Relaxed crystal structures

ScMn2Al5 (I4/mmm), no spin, relaxed in r2SCAN:
{"group": "I4/mmm", "cell": {"a": 4.237, "c": 13.155}, "sites": [["Sc", "2a", 0, 0, 0], ["Mn", "4e", 0, 0, 0.2357], ["Al", "2b", 0, 0, 0.5], ["Al", "8g", 0, 0.5, 0.1509]]}
